Relaxed structures from a DFT study of gaseous Ge(NMe2); name: (dimethylamido)germanium

They can include metastable forms and fragments. An ion may have rearranged or come apart. Learned potentials proposed many of the starting structures.

The neutral form of Ge(NMe2) (2 C, 1 Ge, 6 H and 1 N atoms, doublet), relaxed in ωB97X-D3(BJ):
10
pbc="F F F"
Ge -1.201 1.161 -1.73
C -0.553 -1.097 -0.056
N -0.295 0.285 -0.425
C 0.766 0.89 0.363
H 0.344 -1.714 -0.196
H -1.354 -1.505 -0.673
H -0.851 -1.173 0.998
H 0.514 0.884 1.431
H 0.92 1.924 0.05
H 1.709 0.343 0.238

The cation of Ge(NMe2) (2 C, 1 Ge, 6 H and 1 N atoms, charge +1, singlet), relaxed in ωB97X-D3(BJ):
10
pbc="F F F"
Ge -1.051 1.128 -1.737
C -0.6 -1.106 -0.071
N -0.259 0.277 -0.428
C 0.792 0.9 0.388
H 0.283 -1.741 -0.177
H -1.388 -1.493 -0.724
H -0.954 -1.142 0.961
H 0.478 0.925 1.434
H 0.984 1.925 0.057
H 1.716 0.326 0.297

The anion of Ge(NMe2) (2 C, 1 Ge, 6 H and 1 N atoms, charge -1, triplet), relaxed in ωB97X-D3(BJ):
10
pbc="F F F"
Ge -1.494 1.315 -1.404
C -0.505 -1.09 -0.113
N -0.121 0.213 -0.586
C 0.793 0.85 0.323
H 0.372 -1.756 -0.009
H -1.2 -1.556 -0.817
H -1.006 -1.063 0.878
H 0.37 0.989 1.34
H 1.069 1.839 -0.053
H 1.721 0.26 0.441
